Relaxed crystal structures

K2HgSe2 (Ibam), relaxed in r2SCAN+rVV10:
{"group": "Ibam", "cell": {"a": 6.993, "b": 13.292, "c": 6.859}, "sites": [["K", "8j", 0.1787, 0.3584, 0], ["Hg", "4a", 0, 0, 0.25], ["Se", "8j", 0.2094, 0.1126, 0]]}

Tl2HgSe2 (Ibam), relaxed in r2SCAN+rVV10:
{"group": "Ibam", "cell": {"a": 6.987, "b": 13.155, "c": 6.659}, "sites": [["Tl", "8j", 0.1607, 0.3563, 0], ["Hg", "4a", 0, 0, 0.25], ["Se", "8j", 0.2122, 0.1173, 0]]}

K2HgSe2 (I4/mmm), relaxed in r2SCAN+rVV10:
{"group": "I4/mmm", "cell": {"a": 4.692, "c": 16.691}, "sites": [["K", "4e", 0, 0, 0.3413], ["Hg", "2a", 0, 0, 0], ["Se", "4e", 0, 0, 0.1451]]}

Li2HgSe2 (P3m1), relaxed in r2SCAN+rVV10:
{"group": "P3m1", "cell": {"a": 4.22, "c": 6.813}, "sites": [["Li", "1a", 0, 0, 0], ["Li", "1c", "2/3", "1/3", 0.2937], ["Hg", "1b", "1/3", "2/3", 0.5645], ["Se", "1b", "1/3", "2/3", 0.1768], ["Se", "1c", "2/3", "1/3", 0.7296]]}

Li2CdSe2 (P3m1), relaxed in r2SCAN+rVV10:
{"group": "P3m1", "cell": {"a": 4.228, "c": 6.772}, "sites": [["Li", "1a", 0, 0, 0], ["Li", "1c", "2/3", "1/3", 0.2847], ["Cd", "1b", "1/3", "2/3", 0.5707], ["Se", "1b", "1/3", "2/3", 0.181], ["Se", "1c", "2/3", "1/3", 0.7209]]}

Na2HgSe2 (P3m1), relaxed in r2SCAN+rVV10:
{"group": "P3m1", "cell": {"a": 4.51, "c": 6.993}, "sites": [["Na", "1a", 0, 0, 0], ["Na", "1c", "2/3", "1/3", 0.3306], ["Hg", "1b", "1/3", "2/3", 0.5972], ["Se", "1b", "1/3", "2/3", 0.2153], ["Se", "1c", "2/3", "1/3", 0.747]]}
